Relaxed structures: amorphous SiO2/HfO2 with an oxide layer of 75% Ti and 25% U

Each slab has the added oxide between SiO2 below and HfO2 above. Learned potentials melted, quenched and relaxed it. DFT then relaxed only its middle, for up to 12 steps.

A slab (Hf24O114Si24Ti6U2), relaxed in r2SCAN:
170
Lattice="10.5 0 0 0 10.5 0 0 0 29" pbc="T T F"
O 6.327 1.685 5.138
O 8.274 3.358 5.056
O 5.627 4.313 5.372
O 10.084 5.055 5.466
O 4.597 10.316 5.498
O 1.891 0.118 5.597
Si 6.782 3.162 5.628
O 0.167 2.249 5.771
Si 9.652 3.538 5.912
O 1.067 7.062 5.918
O 9.02 7.674 5.938
O 9.786 10.264 5.897
O 7.184 9.766 6
Si 5.993 0.391 6.066
O 3.271 8.268 6.138
O 3.303 5.57 6.213
Si 3.222 9.884 6.218
Si 0.534 0.724 6.3
Si 10.114 6.482 6.276
Si 8.67 9.215 6.428
Si 4.653 4.762 6.637
Si 2.508 6.942 6.63
O 6.888 3.154 7.256
O 4.352 3.371 7.474
O 9.363 3.619 7.496
O 5.704 0.952 7.589
O 5.41 5.811 7.603
O 3.261 10.345 7.77
O 0.81 0.624 7.93
O 9.987 6.098 7.868
O 8.748 9.251 8.05
Si 5.638 2.513 8.063
O 2.224 7.022 8.222
Si 9.175 4.836 8.534
O 6.569 7.898 8.548
Si 2.168 0.381 8.819
O 7.698 5.417 8.798
Si 6.348 6.304 8.803
O 1.924 4.587 9.162
Si 7.823 8.683 9.248
O 2.6 1.884 9.395
O 6.086 2.534 9.632
Si 1.958 6.186 9.562
O 9.899 4.662 9.928
O 9.021 2.296 10.106
Si 2.373 3.325 10.109
O 1.828 9.93 10.077
O 5.635 5.851 10.206
O 8.68 7.713 10.226
O 7.07 9.782 10.161
O 0.682 6.819 10.271
O 3.153 6.408 10.63
Si 9.97 3.356 10.839
O 3.737 3.889 10.794
Ti 7.349 2.494 10.996
Si 4.332 5.397 11.077
Si 9.98 7.388 11.149
O 1.062 3.147 11.164
Si 1.252 9.821 11.598
O 0.025 8.785 11.747
Si 6.95 10.118 11.729
O 7.758 0.999 11.887
O 8.867 3.768 12.029
O 0.696 0.726 12.185
O 6.052 2.927 12.338
O 9.625 6.32 12.326
O 5.46 10.449 12.392
O 3.343 1.776 12.519
O 2.501 9.375 12.55
O 4.625 5.534 12.654
O 7.369 8.964 12.763
O 7.172 5.667 12.884
Si 8.687 5.159 12.957
Ti 5.084 1.709 13.17
Ti 1.765 1.662 13.351
Si 5.795 5.871 13.719
Ti 6.051 9.171 14.081
O 5.627 7.432 14.166
Si 2.664 9.375 14.164
O 1.184 3.023 14.303
O 9.036 4.64 14.411
O 1.849 0.221 14.742
O 6.203 1.201 14.656
O 2.054 8.011 14.725
O 4.184 9.738 14.671
O 3.966 2.192 14.856
O 5.811 4.977 15.079
O 9.485 1.296 15.33
O 3.212 4.994 15.391
O 7.186 9.447 15.461
Hf 1.595 4.003 16.072
O 0.357 5.656 16.102
Ti 0.934 7.456 16.066
O 10.045 8.57 16.067
Hf 7.499 1.192 16.153
U 4.055 1.062 16.373
Hf 8.854 4.759 16.357
O 7.949 6.494 16.353
Ti 4.606 4.756 16.478
U 0.222 0.799 16.668
O 2.104 1.957 16.744
Hf 8.065 8.325 16.921
O 7.801 3.027 16.973
O 4.929 3.046 17.148
O 10.363 3.228 17.099
O 6.054 0.565 17.337
O 8.699 10.44 17.422
O 1.989 7.771 17.482
O 2.649 4.495 17.727
O 3.711 10.355 17.712
O 1.076 10.217 17.823
O 5.503 5.408 18.11
O 6.241 8.354 18.122
O 9.188 5.196 18.408
O 9.184 8.142 18.651
O 9.972 1.376 18.973
Hf 9.425 3.254 19.067
Hf 5.681 3.404 19.113
Hf 5.658 10.233 19.272
Hf 5.611 6.972 19.406
Hf 2.234 8.199 19.365
O 5.188 1.588 19.471
Hf 9.385 10.055 19.489
Hf 2.31 5.001 19.577
O 3.544 6.629 19.599
O 0.949 6.608 19.722
Hf 9.341 6.524 19.841
O 7.572 3.486 19.94
O 0.547 3.902 20.032
O 4.21 8.979 19.97
O 7.487 9.757 20.032
O 4.038 3.967 20.073
O 7.399 6.668 20.124
O 0.586 9.179 20.125
O 2.303 5.233 21.691
O 5.805 5.237 21.692
O 9.296 5.238 21.693
O 2.303 10.482 21.686
O 5.804 10.486 21.688
O 9.295 10.486 21.687
O 2.307 2.707 21.882
O 5.808 2.709 21.887
O 9.306 2.71 21.885
O 2.306 7.956 21.884
O 5.806 7.959 21.888
O 9.305 7.959 21.885
Hf 0.557 3.822 22.173
Hf 4.057 3.822 22.173
Hf 7.556 3.827 22.176
Hf 0.556 9.071 22.169
Hf 4.058 9.071 22.17
Hf 7.555 9.076 22.173
Hf 2.306 1.235 23.269
Hf 5.807 1.236 23.273
Hf 9.305 1.237 23.271
Hf 2.306 6.486 23.273
Hf 5.807 6.487 23.277
Hf 9.305 6.488 23.276
O 0.555 5.192 23.644
O 4.056 5.191 23.646
O 0.554 10.441 23.639
O 4.055 10.441 23.641
O 7.554 10.443 23.649
O 0.558 2.382 23.698
O 4.056 2.382 23.699
O 7.557 2.384 23.699
O 7.554 5.194 23.655
O 0.557 7.634 23.699
O 4.055 7.634 23.701
O 7.557 7.635 23.702

A slab (Hf24O114Si24Ti6U2), relaxed in r2SCAN:
170
Lattice="10.5 0 0 0 10.5 0 0 0 30" pbc="T T F"
O 10.432 10.447 5.422
O 2.629 0.649 5.523
O 0.204 5.222 5.52
O 7.85 9.579 5.546
O 2.8 4.302 5.64
O 0.784 2.546 5.701
O 8.093 5.905 5.711
O 5.471 4.987 5.752
O 6.049 7.687 5.905
O 9.876 7.841 5.874
O 5.212 10.276 5.919
Si 1.084 0.961 6.004
Si 1.238 4.073 6.101
Si 9.383 9.387 6.115
O 4.524 2.376 6.236
Si 6.55 6.152 6.218
Si 9.622 6.257 6.221
Si 4.257 4.004 6.335
Si 6.425 9.243 6.303
Si 4.026 0.804 6.392
O 1.032 0.646 7.592
O 1.184 4.244 7.713
O 9.28 9.691 7.721
O 6.723 6.075 7.813
O 9.85 6.064 7.839
O 3.598 0.367 7.925
O 4.113 4.438 7.893
O 6.734 9.429 7.905
Si 2.177 0.593 8.714
Si 0.467 5.274 8.733
Si 8.024 10.09 8.669
O 7.815 1.216 8.759
O 5.628 2.714 9.039
O 1.302 6.627 9.168
Si 4.712 4.018 9.318
Si 6.308 6.479 9.343
O 1.826 9.497 9.32
O 5.183 7.664 9.363
Si 7.084 2.326 9.629
O 8.084 3.596 9.748
O 2.195 1.61 9.925
O 0.077 4.385 9.974
O 5.599 5.171 9.968
Si 1.559 8.018 10.014
O 7.88 9.724 10.263
O 3.586 3.699 10.399
O 7.381 6.88 10.527
Si 9.402 3.592 10.698
Si 4.428 8.081 10.738
O 2.928 7.548 10.778
O 4.277 9.682 10.948
O 9.853 2.062 11.016
O 6.967 1.642 11.079
Si 2.961 2.412 11.113
O 0.357 8.166 11.134
Si 7.441 0.162 11.551
O 4.082 1.539 11.893
O 9.178 4.399 12.047
O 5.305 7.495 12.004
Si 6.9 7.029 12.114
O 1.921 3.004 12.184
Si 4.61 0.049 12.28
O 0.777 0.166 12.341
Si 10.007 1.184 12.374
O 8.735 0.204 12.512
O 6.194 10.258 12.475
Ti 0.426 8.934 12.809
O 7.042 5.61 12.872
O 7.679 8.042 13.108
Si 8.183 4.545 13.295
O 1.947 8.056 13.326
O 7.368 3.169 13.545
O 10.135 2.157 13.663
O 3.95 10.085 13.695
Ti 1.329 2.762 13.863
O 3.726 6.04 13.922
O 2.192 1.416 14.527
O 9.147 4.849 14.549
U 3.545 7.933 14.518
O 10.082 8.953 14.456
O 5.526 1.68 14.676
Si 6.45 2.98 14.852
O 1.639 4.242 14.97
Ti 7.35 8.212 15.015
O 5.55 4.287 15.14
O 5.431 8.086 15.057
Ti 3.882 1.132 15.263
Hf 3.706 4.752 15.568
O 2.087 9.043 15.797
Hf 10.487 5.039 15.949
O 0.306 6.849 15.865
O 7.763 6.843 16.034
O 7.743 9.655 16.019
O 7.515 2.803 16.098
O 3.174 6.573 16.219
Ti 0.255 8.686 16.175
O 3.517 2.778 16.28
O 3.968 0.112 16.648
O 0.366 10.116 17.403
O 9.299 4.768 17.633
O 1.406 4.661 17.725
O 9.038 1.226 17.813
O 4.01 4.805 17.841
O 9.215 8.206 17.761
Hf 2.457 9.863 17.807
O 6.739 4.748 17.94
O 1.337 7.939 17.932
Hf 7.919 9.92 18.008
O 6.483 1.176 18.066
U 7.867 2.916 18.085
Hf 7.952 6.531 18.106
O 6.676 8.207 18.146
O 3.771 8.318 18.071
O 1.862 1.346 18.157
Hf 2.814 3.084 18.212
Hf 2.843 6.531 18.262
Hf 0.112 1.003 19.246
Hf 0.144 4.711 19.432
Hf 0.022 8.227 19.405
Hf 5.21 8.453 19.429
O 4.234 10.409 19.392
O 4.386 2.803 19.463
O 9.614 2.908 19.486
Hf 5.437 4.803 19.518
Ti 5.451 1.209 19.647
O 9.479 6.437 19.567
O 9.338 9.932 19.642
O 4.338 6.529 19.664
O 6.876 2.992 19.818
O 1.633 3.208 19.907
O 1.533 6.345 19.862
O 1.459 9.845 19.864
O 6.698 10.066 19.915
O 6.905 6.308 19.974
O 5.547 8.272 21.424
O 0.327 1.147 21.52
O 0.343 4.749 21.53
O 5.569 4.794 21.554
O 0.323 8.129 21.566
O 2.858 8.21 21.632
O 5.67 1.245 21.689
O 2.936 4.749 21.692
O 2.875 1.093 21.778
Hf 2.035 2.956 21.919
Hf 1.828 6.411 21.938
Hf 6.862 9.905 21.925
O 8.13 4.449 21.982
Hf 1.747 9.907 22.002
Hf 7.071 6.276 22.109
O 8.106 8.301 22.152
O 8.181 0.817 22.577
Hf 4.345 8.184 23.047
Hf 6.982 2.754 23.067
Hf 9.709 4.635 23.166
Hf 4.465 4.884 23.201
Hf 9.767 7.976 23.203
Hf 4.397 0.997 23.299
Hf 9.942 1.297 23.298
O 0.706 2.96 23.445
O 3.621 2.961 23.37
O 0.515 6.387 23.507
O 3.202 6.501 23.536
O 5.694 6.713 23.483
O 5.64 9.72 23.495
O 8.575 6.327 23.626
O 3.091 9.844 23.608
O 0.113 9.872 23.651
O 8.793 2.907 24.007
O 6.153 4.24 23.987
O 5.923 1.687 24.307

A slab (Hf24O114Si24Ti6U2), relaxed in r2SCAN:
170
Lattice="10.5 0 0 0 10.5 0 0 0 29" pbc="T T F"
O 8.019 7.15 5.205
O 6.321 9.27 5.31
O 5.318 6.712 5.456
O 4.869 4.063 5.597
O 8.17 0.663 5.66
O 5.598 1.404 5.832
Si 6.573 7.713 5.782
O 0.346 6.641 5.852
O 3.066 2.214 6.01
Si 6.651 0.181 6.097
O 2.818 5.676 6.103
O 0.367 1.914 6.248
Si 4.449 5.534 6.197
Si 9.285 6.987 6.243
Si 4.62 2.615 6.33
O 8.524 3.012 6.429
Si 9.27 1.555 6.525
O 1.88 10.378 6.575
Si 1.857 1.486 6.807
Si 1.638 6.504 6.854
O 9.398 8.479 6.895
O 8.886 5.684 7.125
O 2.342 7.92 7.173
O 6.735 7.722 7.402
Si 8.494 4.187 7.542
O 6.513 10.289 7.695
O 9.37 0.597 7.848
O 4.791 5.529 7.792
Si 1.972 9.331 7.808
O 4.869 2.918 7.931
O 7.057 4.287 8.242
Si 9.541 9.507 8.151
O 1.124 5.967 8.32
O 2.27 1.735 8.395
Si 6.81 8.898 8.512
O 9.59 3.572 8.57
Si 5.484 4.293 8.587
O 0.569 9.319 8.645
O 3.149 9.835 8.8
O 8.319 9.06 9.119
Si 2.881 0.755 9.557
O 5.887 8.478 9.806
Si 0.9 6.387 9.857
O 9.831 6.243 10.023
Si 9.379 3.242 10.201
O 5.429 4.389 10.175
O 4.213 1.14 10.406
O 10.048 1.814 10.456
O 7.755 3.122 10.589
O 1.19 7.849 10.568
O 1.789 0.527 10.696
O 1.972 5.5 10.717
O 7.648 5.774 10.865
Si 6.846 4.403 10.952
O 3.711 7.545 11.072
Si 5.166 8.22 11.239
Si 0.344 0.741 11.336
O 9.881 4.273 11.344
O 10.025 9.839 11.317
Si 9.189 5.833 11.537
Si 2.914 6.275 11.779
Si 0.254 8.449 11.764
Si 4.623 0.777 11.945
O 5.189 9.701 11.999
O 4.047 5.204 12.221
O 9.757 7.267 12.254
O 5.805 1.757 12.433
O 5.828 7.164 12.377
O 6.392 4.381 12.573
O 0.634 1.263 12.862
O 8.292 1.441 12.897
O 3.437 1.022 13.021
Si 5.365 5.676 12.985
O 1.193 8.954 12.985
O 8.673 5.383 13.171
O 2.23 6.628 13.205
Ti 7.033 2.596 13.461
Ti 9.665 1.531 14.106
O 4.135 8.575 14.121
O 7.732 7.879 14.164
Ti 2.179 1.358 14.33
Hf 6.126 8.953 14.518
O 5.16 5.713 14.572
Ti 8.575 6.326 14.636
U 2.289 8.234 14.612
O 8.644 2.93 14.865
O 5.92 3.08 14.931
O 0.724 2.461 15.018
O 9.553 0.106 15.134
O 6.046 0.395 15.099
O 2 10.344 15.135
O 10.02 5.664 15.651
O 0.838 7.846 15.728
O 3.354 2.031 15.8
O 7.411 5.347 15.913
Ti 5.801 4.7 16.025
Ti 5.164 1.683 16.102
Hf 10.044 3.502 16.349
O 6.127 8.286 16.28
O 3.367 7.874 16.638
O 8.987 8.334 16.556
Hf 9.857 10.216 17.04
O 5.399 3.181 17.304
O 9.28 1.864 17.399
Hf 10.204 6.836 17.449
O 1.249 3.254 17.573
O 4.956 5.546 17.625
O 4.577 0.728 17.681
O 1.286 0.513 17.761
Hf 7.341 8.379 17.815
Hf 2.754 1.922 17.911
O 9.74 4.783 17.895
O 1.594 6.079 18.079
O 8.144 10.22 18.14
U 3.563 7.075 18.323
O 8.325 6.783 18.438
O 0.258 8.683 18.353
O 5.538 8.468 18.861
O 7.147 3.318 19.211
O 3.246 3.423 19.206
Hf 8.452 1.634 19.265
Hf 5.205 4.221 19.28
Hf 0.958 4.37 19.337
O 2.997 8.758 19.371
Hf 8.392 4.962 19.513
Hf 1.278 9.941 19.495
Hf 4.855 10.222 19.461
O 3.003 0.754 19.822
O 9.806 3.244 19.795
O 10.111 0.579 19.94
O 6.512 0.76 19.927
O 3.523 5.962 19.888
O 6.483 5.672 19.955
O 10.223 5.902 20.01
O 1.349 4.648 21.586
O 4.844 4.65 21.589
O 8.354 4.652 21.588
O 1.344 9.899 21.581
O 4.854 9.9 21.582
O 8.349 9.902 21.581
O 1.353 1.927 21.769
O 4.847 1.928 21.774
O 8.35 1.927 21.775
O 1.35 7.174 21.779
O 4.849 7.176 21.777
O 8.347 7.176 21.777
Hf 3.099 0.81 22.06
Hf 6.599 0.811 22.063
Hf 10.101 0.808 22.061
Hf 3.099 6.057 22.071
Hf 6.598 6.06 22.068
Hf 10.098 6.058 22.071
Hf 1.352 3.392 23.167
Hf 4.848 3.393 23.17
Hf 8.352 3.393 23.168
Hf 1.349 8.643 23.166
Hf 4.85 8.645 23.165
Hf 8.349 8.647 23.166
O 3.095 4.683 23.545
O 6.599 4.686 23.539
O 10.104 4.686 23.546
O 3.097 9.934 23.528
O 6.601 9.939 23.537
O 10.098 9.937 23.536
O 3.099 2.24 23.595
O 6.599 2.246 23.591
O 10.103 2.243 23.588
O 3.101 7.494 23.597
O 6.598 7.497 23.595
O 10.097 7.496 23.594

A slab (Hf24O114Si24Ti6U2), relaxed in r2SCAN:
170
Lattice="10.5 0 0 0 10.5 0 0 0 29" pbc="T T F"
O 5.676 0.878 5.026
O 5.989 3.707 5.159
O 4.788 8.552 5.242
O 7.83 5.786 5.434
O 5.156 6.067 5.789
Si 5.198 10.013 5.845
Si 5.959 2.256 5.909
Si 6.423 5.077 5.935
O -0.001 6.681 5.881
O 2.629 6.923 5.921
Si 4.192 7.309 6.148
O 2.158 2.069 6.303
O 1.403 4.589 6.298
Si 8.938 6.659 6.289
O 8.448 8.192 6.282
O 8.978 0.225 6.517
O 7.445 2.252 6.532
O 3.774 10.405 6.515
Si 1.363 6.176 6.621
O 10.113 2.678 6.824
O 6.44 9.789 6.867
O 4.737 2.256 7.009
Si 1.163 3.161 6.985
Si 3.377 1.341 7.099
Si 8.837 1.728 7.129
Si 8.029 9.513 7.075
O 6.666 4.734 7.529
O 4.245 7.67 7.746
O 8.926 6.031 7.799
O 1.363 6.406 8.249
O 6.693 7.176 8.37
O 1.645 3.34 8.54
Si 7.486 5.762 8.483
O 2.813 1.052 8.596
O 8.643 1.626 8.737
O 8.263 9.516 8.685
Si 5.213 7.354 8.986
Si 2.458 2.356 9.517
O 4.827 5.826 9.531
Si 8.443 0.306 9.652
Si 1.061 5.847 9.74
O 3.72 3.272 9.949
O 10.455 4.639 9.964
O 7.947 5.519 10.053
O 5.035 8.379 10.193
O 9.902 0.061 10.347
Si 3.933 4.826 10.45
O 2.446 5.526 10.52
O 7.166 0.565 10.587
O 0.022 6.899 10.579
O 1.491 1.886 10.693
Si 9.406 5.586 10.813
Si 0.283 1.023 11.301
O 2.667 8.739 11.417
Si 4.288 8.872 11.556
O 4.878 10.363 11.803
O 4.692 4.615 11.854
Si 6.308 0.649 11.978
O 9.711 1.955 12.049
O 5.874 2.198 12.281
O 1.003 0.05 12.366
O 9.35 5.328 12.402
U 0.939 8.546 12.649
O 4.562 7.933 12.842
Si 5.076 3.457 12.944
O 9.515 8.54 12.924
O 7.265 10.385 13.042
O 1.117 6.616 13.195
Si 9.734 2.231 13.64
O 3.6 2.999 13.556
O 0.33 3.459 13.771
Ti 0.014 5.302 13.881
O 6.93 7.358 13.851
Ti 7.84 8.875 14.028
O 8.226 2.567 14.069
O 5.898 4.199 14.111
O 10.333 1.046 14.536
Ti 5.219 7.909 14.533
O 1.286 9.06 14.638
O 1.79 5.051 15.074
O 5.871 1.545 15.153
U 2.375 2.848 15.187
O 6.339 9.273 15.228
O 3.966 9.179 15.28
Si 7.359 2.112 15.363
O 9.538 5.707 15.351
O 3.094 1.115 15.467
O 8.907 8.863 15.54
O 4.614 6.515 15.652
Hf 5.838 4.851 15.965
O 3.919 4.154 16.187
Hf 9.825 10.445 16.17
Hf 5.136 0.046 16.307
O 8.156 1.089 16.328
O 0.797 2.833 16.331
O 7.326 3.442 16.319
Ti 2.332 9.235 16.263
Ti 2.817 5.807 16.357
O 7.247 6.218 16.672
Si 8.845 5.89 16.799
O 2.277 7.494 16.798
O 1.05 10.238 17.159
O 3.515 10.123 17.633
O 9.39 7.086 17.774
O 6.182 9.513 17.832
O 2.789 2.458 17.868
O 9.211 4.645 17.859
O 2.04 5.011 17.909
O 5.738 1.649 17.967
O 5.78 4.24 18.134
O 9.147 9.855 18.103
Hf 7.799 8.401 18.266
O 9.571 2.133 18.377
Hf 7.663 2.84 18.388
Hf 0.881 3.072 18.374
Ti 4.32 2.787 18.697
O 4.194 6.624 19.297
O 7.528 6.698 19.506
Hf 2.514 10.468 19.459
Hf 5.862 0.134 19.575
O 1.074 1.496 19.613
Hf 5.827 5.58 19.649
Hf 9.497 5.786 19.626
Hf 9.701 0.474 19.654
O 7.614 1.306 19.707
Hf 2.358 5.875 19.699
O 0.656 6.82 19.83
O 4.128 1.415 19.877
O 4.091 4.137 20.042
O 7.655 4.109 20.008
O 0.591 4.269 20.001
O 7.527 9.266 20.056
O 4.178 9.412 20.115
O 0.722 9.568 20.059
O 2.406 0.047 21.694
O 5.905 0.05 21.695
O 9.398 0.052 21.695
O 2.407 5.297 21.693
O 5.904 5.3 21.693
O 9.398 5.301 21.694
O 2.41 2.771 21.885
O 5.91 2.773 21.891
O 9.41 2.775 21.891
O 2.411 8.021 21.887
O 5.911 8.024 21.891
O 9.409 8.025 21.891
Hf 0.66 3.887 22.177
Hf 4.16 3.888 22.178
Hf 7.659 3.891 22.18
Hf 0.661 9.137 22.178
Hf 4.161 9.138 22.179
Hf 7.659 9.141 22.182
Hf 2.41 1.302 23.278
Hf 5.91 1.303 23.28
Hf 9.409 1.305 23.28
Hf 2.411 6.551 23.276
Hf 5.91 6.551 23.279
Hf 9.409 6.554 23.279
O 0.657 0.008 23.648
O 0.657 5.258 23.646
O 4.16 5.257 23.649
O 4.161 0.008 23.65
O 7.655 0.011 23.655
O 0.663 2.449 23.704
O 4.158 2.45 23.705
O 7.661 2.453 23.706
O 7.655 5.261 23.652
O 0.662 7.699 23.703
O 4.16 7.699 23.705
O 7.661 7.702 23.707

A slab (Hf24O114Si24Ti6U2), relaxed in r2SCAN:
170
Lattice="10.5 0 0 0 10.5 0 0 0 29" pbc="T T F"
O 1.223 1.496 5.126
O 0.797 4.043 5.118
O 8.543 4.627 5.094
O 10.306 6.548 5.116
O 3.434 2.932 5.41
O 5.775 4.204 5.355
O 0.224 9.252 5.454
Si 10.056 5 5.599
Si 1.808 2.898 5.734
Si 1.114 0.074 5.907
Si 7.151 4.893 5.918
O 2.092 7.518 5.947
O 6.842 6.506 5.95
Si 0.482 7.724 5.999
O 2.669 10.062 5.96
Si 4.738 3.371 6.312
O 4.549 8.046 6.256
Si 3.081 8.616 6.594
Si 5.918 7.465 6.888
O 5.706 2.26 7.083
O 10.038 4.964 7.23
O 0.391 0.531 7.275
O 1.788 3.089 7.372
O 7.397 4.171 7.365
O 6.677 8.809 7.369
O 8.363 1.619 7.46
O 4.088 4.281 7.509
O 0.072 7.45 7.574
Si 7.131 2.637 7.85
Si 9.507 0.617 8.082
Si 2.647 4.184 8.244
O 1.87 5.605 8.234
O 5.611 6.534 8.18
O 2.691 8.867 8.16
O 8.942 9.605 8.187
Si 0.286 5.98 8.255
Si 7.537 9.067 8.715
O 7.027 10.454 9.343
O 6.961 2.465 9.49
O 10.083 0.681 9.642
O 2.567 3.641 9.719
O 10.12 6.14 9.709
Si 5.599 7.161 9.705
Si 2.992 9.139 9.729
O 7.052 7.943 9.763
O 4.256 8.077 10.038
O 3.389 0.104 10.335
O 1.476 9.096 10.327
Si 6.944 1.108 10.428
O 9.57 8.687 10.739
Si 0.111 9.972 10.654
O 5.837 6.041 10.842
Si 9.825 7.077 11.024
O 5.656 0.605 11.235
Si 2.744 3.48 11.301
O 4.056 2.546 11.381
Si 4.136 0.941 11.506
O 7.956 1.07 11.719
O 8.477 6.436 11.684
O 1.535 2.626 11.921
O 2.899 4.943 11.934
Si 7.014 5.762 11.938
O 0.267 0.308 12.04
O 0.581 6.927 12.013
O 7.165 4.162 12.09
Si 0.413 1.8 12.728
O 9.609 2.783 12.75
Ti 2.085 6.298 12.848
O 3.853 0.636 13.092
Ti 7.829 2.791 13.097
O 6.583 6.564 13.318
O 3.4 7.513 13.274
Ti 7.512 10.362 13.325
O 8.584 8.855 13.454
O 6.267 1.665 13.594
O 6.036 9.342 13.81
Si 4.734 1.553 14.142
O 0.791 1.496 14.271
O 4.031 3.021 14.295
O 1.492 5.528 14.296
Hf 5.005 7.72 14.346
O 8.575 0.822 14.433
Ti 8.075 7.356 14.361
O 7.64 3.761 14.658
O 9.379 6.308 14.899
O 4.796 5.734 15.31
Hf 10.339 0.343 15.526
O 4.846 0.913 15.66
Ti 3.776 4.19 15.674
O 1.379 9.572 15.703
O 6.884 7.438 15.77
Hf 0.387 5.475 15.995
O 2.027 3.935 16.184
O 9.003 9.255 16.18
O 4.348 8.116 16.285
Ti 7.942 3.527 16.362
O 1.727 7.031 16.391
O 9.748 3.749 16.467
O 7.148 1.883 16.797
O 4.847 3.252 16.79
Si 5.512 1.785 16.866
Hf 5.479 6.593 17.095
O 0.139 1.249 17.261
U 2.265 8.596 17.254
O 7.022 4.8 17.36
O 9.856 6.774 17.561
Hf 1.02 3.05 17.808
O 3.932 5.562 17.822
U 8.868 8.472 17.934
O 3.111 10.119 18.022
O 0.758 5 18.085
O 0.227 9.429 18.273
O 5.255 1.226 18.374
O 6.973 6.897 18.636
O 7.07 9.535 18.636
O 2.649 2.337 18.77
O 1.887 7.407 19.106
O 4.631 7.768 19.252
O 10.46 2.614 19.423
O 7.268 2.837 19.4
Hf 7.12 4.775 19.395
Hf 0.09 0.71 19.516
Hf 3.524 0.862 19.585
Hf 6.964 0.962 19.647
Hf 3.443 6.101 19.643
Hf 0.145 6.192 19.567
O 9.075 7.878 19.769
Hf 6.345 8.226 19.982
O 8.774 0.159 20.138
O 5.308 5.156 20.225
O 8.899 5.178 20.171
O 1.82 0.029 20.267
O 1.789 5.161 20.316
O 5.361 10.262 20.32
O 0.038 1.205 21.858
O 3.544 1.202 21.853
O 7.049 1.202 21.853
O 0.047 6.457 21.867
O 3.554 6.456 21.859
O 7.048 6.455 21.862
O 3.548 3.928 22.044
O 0.045 3.931 22.056
O 7.047 3.927 22.053
O 0.043 9.177 22.059
O 3.544 9.176 22.052
O 7.048 9.174 22.055
Hf 1.798 5.047 22.343
Hf 5.298 5.046 22.341
Hf 8.795 5.047 22.349
Hf 1.794 10.294 22.342
Hf 5.296 10.29 22.336
Hf 8.794 10.294 22.343
Hf 0.044 2.459 23.443
Hf 3.546 2.459 23.435
Hf 7.045 2.454 23.439
Hf 3.547 7.708 23.445
Hf 7.045 7.707 23.449
Hf 0.045 7.71 23.452
O 1.794 1.167 23.809
O 5.297 1.163 23.805
O 8.791 1.164 23.816
O 1.804 6.415 23.817
O 5.297 6.412 23.818
O 8.795 6.414 23.824
O 1.799 3.607 23.865
O 5.293 3.604 23.866
O 8.793 3.606 23.873
O 1.795 8.858 23.873
O 5.295 8.856 23.869
O 8.793 8.858 23.877
